Relaxed surfaces of Pd12Cu6Sb (R-3)

Miller indices refer to the conventional cell with roughly a = 11.9 Å, c = 6.8 Å. A slab's termination, or an adsorbate's site, needn't be the most stable one. Unless it was free, the lattice is the bulk crystal's, which may come from another functional.

A (0001) slab with CO added as an adsorbate (CCu24OPd48Sb4), relaxed in RPBE with the first 38 atoms held:
78
Lattice="12.0556 0 0 6.0278 10.4405 0 0 0 21.1666" pbc="T T F"
Pd 1.617 0.109 5.923
Pd 6.366 0.737 5.922
Pd 11.153 1.346 5.923
Pd 3.483 4.559 5.922
Pd 8.235 5.145 5.922
Pd 12.992 5.628 5.887
Pd 10.434 6.816 5.887
Pd 12.742 8.437 5.887
Pd 5.313 8.985 5.923
Pd 3.736 1.777 5.967
Pd 8.649 2.347 5.967
Cu 13.333 2.919 6.012
Sb 6.028 3.48 5.964
Cu 10.789 4.019 6.05
Pd 5.699 6.317 5.967
Cu 15.236 7.334 6.05
Cu 7.917 7.874 6.012
Cu 10.142 9.528 6.05
Cu 14.916 10.087 6.012
Cu 3.16 0.353 8.204
Cu 7.924 0.904 8.186
Pd 12.751 1.48 8.179
Pd 5.317 2.008 8.222
Cu 10.169 2.56 8.204
Cu 2.849 3.126 8.186
Pd 7.658 3.601 8.222
Pd 12.398 4.187 8.191
Pd 5.108 4.832 8.222
Pd 9.791 5.273 8.227
Pd 14.65 5.843 8.227
Cu 7.311 6.41 8.186
Sb 12.056 6.96 8.17
Cu 4.754 7.527 8.204
Pd 9.483 8.05 8.191
Pd 14.286 8.643 8.191
Pd 6.962 9.099 8.179
Pd 11.727 9.766 8.227
Pd 16.454 10.303 8.179
Pd 6.953 2.129 10.444
Pd 4.397 3.355 10.444
Pd 6.737 4.956 10.444
Sb 0.001 0 10.454
Cu 4.744 0.551 10.481
Pd 9.469 1.111 10.457
Pd 2.257 1.685 10.458
Pd 11.709 2.766 10.493
Cu 9.208 3.832 10.481
Cu 13.941 4.399 10.462
Pd 11.363 5.478 10.486
Cu 4.135 6.057 10.481
Cu 8.896 6.61 10.462
Pd 13.688 7.101 10.486
Pd 6.361 7.644 10.458
Pd 11.12 8.303 10.486
Pd 15.863 8.756 10.492
Pd 8.598 9.358 10.493
Cu 13.333 9.872 10.462
Cu 13.327 2.957 12.622
Cu 7.955 7.862 12.622
Cu 14.89 10.062 12.622
Pd 6.364 0.648 12.7
Pd 3.825 1.804 12.746
Pd 8.583 2.409 12.746
Sb 6.029 3.48 12.701
Cu 10.776 4.044 12.654
Pd 3.411 4.607 12.7
Pd 8.315 5.185 12.7
Pd 12.963 5.619 12.742
Pd 5.681 6.227 12.746
Pd 10.444 6.847 12.742
Cu 15.224 7.308 12.654
Pd 12.766 8.415 12.742
Cu 10.173 9.528 12.654
Pd 1.616 0.142 12.887
Pd 11.128 1.327 12.886
Pd 5.346 8.972 12.885
C 0.002 0 14.243
O 0.001 0 15.428

A (0001) slab with CO added as an adsorbate (CCu24OPd48Sb4), relaxed in RPBE with the first 38 atoms held:
78
Lattice="12.0556 0 0 6.0278 10.4405 0 0 0 21.1666" pbc="T T F"
Pd 1.617 0.109 5.923
Pd 6.366 0.737 5.922
Pd 11.153 1.346 5.923
Pd 3.483 4.559 5.922
Pd 8.235 5.145 5.922
Pd 12.992 5.628 5.887
Pd 10.434 6.816 5.887
Pd 12.742 8.437 5.887
Pd 5.313 8.985 5.923
Pd 3.736 1.777 5.967
Pd 8.649 2.347 5.967
Cu 13.333 2.919 6.012
Sb 6.028 3.48 5.964
Cu 10.789 4.019 6.05
Pd 5.699 6.317 5.967
Cu 15.236 7.334 6.05
Cu 7.917 7.874 6.012
Cu 10.142 9.528 6.05
Cu 14.916 10.087 6.012
Cu 3.16 0.353 8.204
Cu 7.924 0.904 8.186
Pd 12.751 1.48 8.179
Pd 5.317 2.008 8.222
Cu 10.169 2.56 8.204
Cu 2.849 3.126 8.186
Pd 7.658 3.601 8.222
Pd 12.398 4.187 8.191
Pd 5.108 4.832 8.222
Pd 9.791 5.273 8.227
Pd 14.65 5.843 8.227
Cu 7.311 6.41 8.186
Sb 12.056 6.96 8.17
Cu 4.754 7.527 8.204
Pd 9.483 8.05 8.191
Pd 14.286 8.643 8.191
Pd 6.962 9.099 8.179
Pd 11.727 9.766 8.227
Pd 16.454 10.303 8.179
Pd 9.464 1.12 10.437
Pd 2.267 1.683 10.437
Pd 6.947 2.128 10.439
Pd 4.398 3.359 10.439
Pd 6.738 4.951 10.439
Pd 6.353 7.635 10.437
Sb 0 -0.001 10.486
Cu 4.744 0.551 10.473
Pd 11.715 2.779 10.474
Cu 9.206 3.832 10.473
Cu 13.937 4.394 10.452
Pd 11.348 5.488 10.516
Cu 4.134 6.056 10.473
Cu 8.893 6.613 10.452
Pd 13.684 7.082 10.516
Pd 11.135 8.307 10.514
Pd 15.847 8.755 10.474
Pd 8.606 9.344 10.474
Cu 13.337 9.872 10.452
Cu 13.322 2.928 12.606
Cu 7.931 7.878 12.607
Cu 14.913 10.072 12.607
Pd 6.352 0.625 12.673
Pd 3.826 1.825 12.741
Pd 8.561 2.398 12.741
Sb 6.028 3.479 12.704
Cu 10.766 4.001 12.653
Pd 3.394 4.626 12.673
Pd 8.337 5.186 12.673
Pd 5.697 6.213 12.741
Cu 15.262 7.323 12.654
Cu 10.139 9.555 12.653
Pd 1.618 0.152 12.775
Pd 11.113 1.322 12.775
Pd 12.945 5.59 12.849
Pd 10.425 6.873 12.848
Pd 12.796 8.414 12.848
Pd 5.352 8.961 12.775
C 12.055 6.96 14.12
O 12.054 6.96 15.313

A (0001) slab with CO added as an adsorbate (CCu24OPd48Sb4), relaxed in RPBE with the first 38 atoms held:
78
Lattice="12.0556 0 0 6.0278 10.4405 0 0 0 21.1666" pbc="T T F"
Pd 1.617 0.109 5.923
Pd 6.366 0.737 5.922
Pd 11.153 1.346 5.923
Pd 3.483 4.559 5.922
Pd 8.235 5.145 5.922
Pd 12.992 5.628 5.887
Pd 10.434 6.816 5.887
Pd 12.742 8.437 5.887
Pd 5.313 8.985 5.923
Pd 3.736 1.777 5.967
Pd 8.649 2.347 5.967
Cu 13.333 2.919 6.012
Sb 6.028 3.48 5.964
Cu 10.789 4.019 6.05
Pd 5.699 6.317 5.967
Cu 15.236 7.334 6.05
Cu 7.917 7.874 6.012
Cu 10.142 9.528 6.05
Cu 14.916 10.087 6.012
Cu 3.16 0.353 8.204
Cu 7.924 0.904 8.186
Pd 12.751 1.48 8.179
Pd 5.317 2.008 8.222
Cu 10.169 2.56 8.204
Cu 2.849 3.126 8.186
Pd 7.658 3.601 8.222
Pd 12.398 4.187 8.191
Pd 5.108 4.832 8.222
Pd 9.791 5.273 8.227
Pd 14.65 5.843 8.227
Cu 7.311 6.41 8.186
Sb 12.056 6.96 8.17
Cu 4.754 7.527 8.204
Pd 9.483 8.05 8.191
Pd 14.286 8.643 8.191
Pd 6.962 9.099 8.179
Pd 11.727 9.766 8.227
Pd 16.454 10.303 8.179
Pd 9.457 1.123 10.437
Pd 2.271 1.69 10.435
Pd 4.399 3.366 10.44
Pd 6.746 4.952 10.44
Pd 6.367 7.635 10.436
Cu 13.336 9.879 10.45
Sb 0.01 0.002 10.495
Cu 4.751 0.547 10.479
Pd 6.926 2.116 10.477
Pd 11.714 2.776 10.471
Cu 9.212 3.838 10.475
Cu 13.944 4.407 10.461
Pd 11.372 5.488 10.483
Cu 4.138 6.061 10.477
Cu 8.907 6.61 10.46
Pd 13.692 7.116 10.522
Pd 11.148 8.302 10.498
Pd 15.863 8.762 10.471
Pd 8.615 9.348 10.474
Cu 13.331 2.944 12.612
Cu 10.795 4.051 12.649
Cu 7.955 7.881 12.616
Cu 10.148 9.525 12.641
Cu 14.954 10.071 12.603
Pd 3.84 1.83 12.724
Pd 8.595 2.428 12.735
Sb 6.042 3.499 12.706
Pd 3.416 4.623 12.698
Pd 8.331 5.197 12.693
Pd 12.972 5.619 12.742
Pd 5.705 6.229 12.742
Pd 10.454 6.846 12.743
Cu 15.26 7.309 12.656
Pd 1.637 0.159 12.776
Pd 6.39 0.634 12.814
Pd 11.132 1.339 12.775
Pd 5.37 8.968 12.774
Pd 12.804 8.415 12.877
C 12.585 9.759 14.35
O 12.576 9.778 15.525

A (32-51) slab with CO added as an adsorbate (CCu24OPd48Sb4), relaxed in RPBE with the first 38 atoms held:
78
Lattice="7.323 0 0 -1.6436 17.3077 0 0 0 21.1653" pbc="T T F"
Pd 1.38 12.528 5.824
Pd 4.659 3.313 5.944
Pd 3.09 7.922 5.878
Pd 5.765 8.94 5.927
Pd 3.564 10.704 5.895
Pd 4.094 13.436 5.909
Pd -0.038 17.005 5.935
Pd 6.749 1.533 5.996
Pd -0.008 4.217 5.986
Pd 2.552 5.155 5.988
Sb 5.207 6.111 5.969
Pd 0.496 7.069 5.978
Cu 0.971 9.764 6.006
Cu 6.18 11.61 6.035
Cu -0.641 14.369 6.045
Cu 2.023 15.248 6.012
Pd 4.602 16.169 5.983
Cu 4.177 0.622 6.051
Cu 2.066 2.431 6.054
Sb 3.075 12.174 8.138
Pd 0.98 14.004 8.135
Cu 5.746 0.363 8.219
Pd 0.989 1.266 8.186
Pd 3.667 2.169 8.198
Cu 6.249 3.072 8.221
Cu 1.554 3.968 8.202
Pd -0.506 5.763 8.236
Cu 2.051 6.686 8.204
Pd 4.64 7.612 8.216
Cu -0.056 8.509 8.208
Pd 2.523 9.38 8.158
Pd 5.19 10.317 8.239
Pd 0.442 11.225 8.182
Pd 5.708 13.141 8.22
Pd 3.656 14.987 8.234
Cu -1.116 15.856 8.178
Pd 1.497 16.737 8.198
Pd 4.146 4.899 8.261
Pd 0.493 2.792 10.423
Pd 6.19 7.345 10.424
Pd 1.535 8.21 10.404
Cu -0.559 10.038 10.447
Pd 0.384 15.411 10.446
Pd 5.659 17.271 10.438
Sb 2.604 0.942 10.522
Pd 5.242 1.885 10.477
Pd 3.161 3.731 10.509
Cu 5.74 4.598 10.451
Pd 1.044 5.496 10.45
Cu 3.629 6.424 10.457
Cu 4.125 9.138 10.456
Pd 2.024 10.945 10.458
Pd 4.721 11.84 10.506
Cu -0.058 12.736 10.459
Pd 2.553 13.679 10.485
Cu 5.157 14.567 10.482
Pd 3.055 16.416 10.527
Cu 6.824 1.5 12.622
Cu 3.595 10.647 12.598
Cu 1.512 12.472 12.604
Cu 2.013 15.182 12.641
Cu 4.668 16.081 12.61
Cu 4.71 3.34 12.657
Pd -0.086 4.168 12.734
Pd 5.184 6.029 12.676
Sb 0.473 6.987 12.7
Pd 3.125 7.943 12.674
Pd 5.683 8.878 12.656
Pd 1.015 9.793 12.704
Pd -0.057 16.986 12.75
Pd 4.295 0.592 12.839
Pd 2.112 2.412 12.773
Pd 2.59 5.183 12.79
Pd -1.092 11.556 12.803
Pd 4.071 13.418 12.805
Pd -0.561 14.256 12.759
C 5.696 13.086 14.108
O 5.675 13.096 15.296

A (32-51) slab with CO added as an adsorbate (CCu24OPd48Sb4), relaxed in RPBE with the first 38 atoms held:
78
Lattice="7.323 0 0 -1.6436 17.3077 0 0 0 21.1653" pbc="T T F"
Pd 1.38 12.528 5.824
Pd 4.659 3.313 5.944
Pd 3.09 7.922 5.878
Pd 5.765 8.94 5.927
Pd 3.564 10.704 5.895
Pd 4.094 13.436 5.909
Pd -0.038 17.005 5.935
Pd 6.749 1.533 5.996
Pd -0.008 4.217 5.986
Pd 2.552 5.155 5.988
Sb 5.207 6.111 5.969
Pd 0.496 7.069 5.978
Cu 0.971 9.764 6.006
Cu 6.18 11.61 6.035
Cu -0.641 14.369 6.045
Cu 2.023 15.248 6.012
Pd 4.602 16.169 5.983
Cu 4.177 0.622 6.051
Cu 2.066 2.431 6.054
Sb 3.075 12.174 8.138
Pd 0.98 14.004 8.135
Cu 5.746 0.363 8.219
Pd 0.989 1.266 8.186
Pd 3.667 2.169 8.198
Cu 6.249 3.072 8.221
Cu 1.554 3.968 8.202
Pd -0.506 5.763 8.236
Cu 2.051 6.686 8.204
Pd 4.64 7.612 8.216
Cu -0.056 8.509 8.208
Pd 2.523 9.38 8.158
Pd 5.19 10.317 8.239
Pd 0.442 11.225 8.182
Pd 5.708 13.141 8.22
Pd 3.656 14.987 8.234
Cu -1.116 15.856 8.178
Pd 1.497 16.737 8.198
Pd 4.146 4.899 8.261
Pd 0.494 2.786 10.444
Pd 1.04 5.496 10.447
Pd 6.186 7.356 10.427
Pd 1.535 8.215 10.406
Cu -0.567 10.045 10.444
Cu -0.062 12.76 10.445
Pd 0.389 15.449 10.444
Sb 2.597 0.939 10.479
Pd 5.237 1.889 10.494
Pd 3.15 3.721 10.521
Cu 5.736 4.603 10.457
Cu 3.624 6.426 10.46
Cu 4.125 9.148 10.461
Pd 2.015 10.948 10.464
Pd 4.696 11.848 10.477
Pd 2.543 13.688 10.466
Cu 5.156 14.574 10.486
Pd 3.057 16.427 10.544
Pd 5.651 17.281 10.47
Cu 6.797 1.51 12.635
Cu 3.615 10.691 12.61
Cu 1.504 12.496 12.611
Cu 2.021 15.153 12.65
Cu 4.668 16.057 12.625
Cu 4.718 3.372 12.66
Pd -0.087 4.194 12.734
Pd 5.174 6.06 12.681
Sb 0.471 7.012 12.694
Pd 3.127 7.976 12.678
Pd 5.688 8.904 12.677
Pd 1.019 9.811 12.72
Pd -1.066 11.59 12.669
Pd 4.079 13.414 12.73
Pd -0.573 14.265 12.681
Pd 2.584 5.206 12.781
Pd 4.266 0.595 12.933
Pd 2.112 2.42 12.875
Pd -0.057 16.998 12.854
C 2.623 0.911 14.237
O 2.621 0.895 15.423

A (32-51) slab with CO added as an adsorbate (CCu24OPd48Sb4), relaxed in RPBE with the first 38 atoms held:
78
Lattice="7.323 0 0 -1.6436 17.3077 0 0 0 21.1653" pbc="T T F"
Pd 1.38 12.528 5.824
Pd 4.659 3.313 5.944
Pd 3.09 7.922 5.878
Pd 5.765 8.94 5.927
Pd 3.564 10.704 5.895
Pd 4.094 13.436 5.909
Pd -0.038 17.005 5.935
Pd 6.749 1.533 5.996
Pd -0.008 4.217 5.986
Pd 2.552 5.155 5.988
Sb 5.207 6.111 5.969
Pd 0.496 7.069 5.978
Cu 0.971 9.764 6.006
Cu 6.18 11.61 6.035
Cu -0.641 14.369 6.045
Cu 2.023 15.248 6.012
Pd 4.602 16.169 5.983
Cu 4.177 0.622 6.051
Cu 2.066 2.431 6.054
Sb 3.075 12.174 8.138
Pd 0.98 14.004 8.135
Cu 5.746 0.363 8.219
Pd 0.989 1.266 8.186
Pd 3.667 2.169 8.198
Cu 6.249 3.072 8.221
Cu 1.554 3.968 8.202
Pd -0.506 5.763 8.236
Cu 2.051 6.686 8.204
Pd 4.64 7.612 8.216
Cu -0.056 8.509 8.208
Pd 2.523 9.38 8.158
Pd 5.19 10.317 8.239
Pd 0.442 11.225 8.182
Pd 5.708 13.141 8.22
Pd 3.656 14.987 8.234
Cu -1.116 15.856 8.178
Pd 1.497 16.737 8.198
Pd 4.146 4.899 8.261
Pd 0.497 2.79 10.425
Pd 1.046 5.493 10.441
Pd 6.176 7.36 10.445
Pd 1.52 8.221 10.411
Cu -0.063 12.754 10.442
Pd 0.385 15.435 10.423
Pd 5.655 17.276 10.441
Sb 2.607 0.941 10.525
Pd 5.245 1.886 10.481
Pd 3.165 3.727 10.507
Cu 5.743 4.602 10.454
Cu 3.628 6.425 10.455
Cu 4.127 9.148 10.461
Cu -0.571 10.043 10.458
Pd 2.015 10.942 10.479
Pd 4.708 11.848 10.493
Pd 2.545 13.682 10.462
Cu 5.152 14.569 10.478
Pd 3.056 16.421 10.528
Cu 6.831 1.491 12.627
Pd 3.132 7.961 12.648
Cu 3.599 10.691 12.601
Cu 1.508 12.517 12.601
Cu 2.009 15.182 12.649
Cu 4.675 16.062 12.617
Cu 4.72 3.337 12.657
Pd -0.079 4.155 12.737
Pd 5.192 6.037 12.68
Sb 0.493 6.932 12.683
Pd 4.067 13.438 12.728
Pd -0.577 14.265 12.664
Pd 4.305 0.585 12.844
Pd 2.125 2.407 12.777
Pd 2.609 5.177 12.782
Pd 5.701 8.901 12.776
Pd 1.018 9.809 12.82
Pd -1.092 11.609 12.768
Pd -0.053 16.989 12.755
C -0.589 10.183 14.141
O -0.596 10.141 15.327
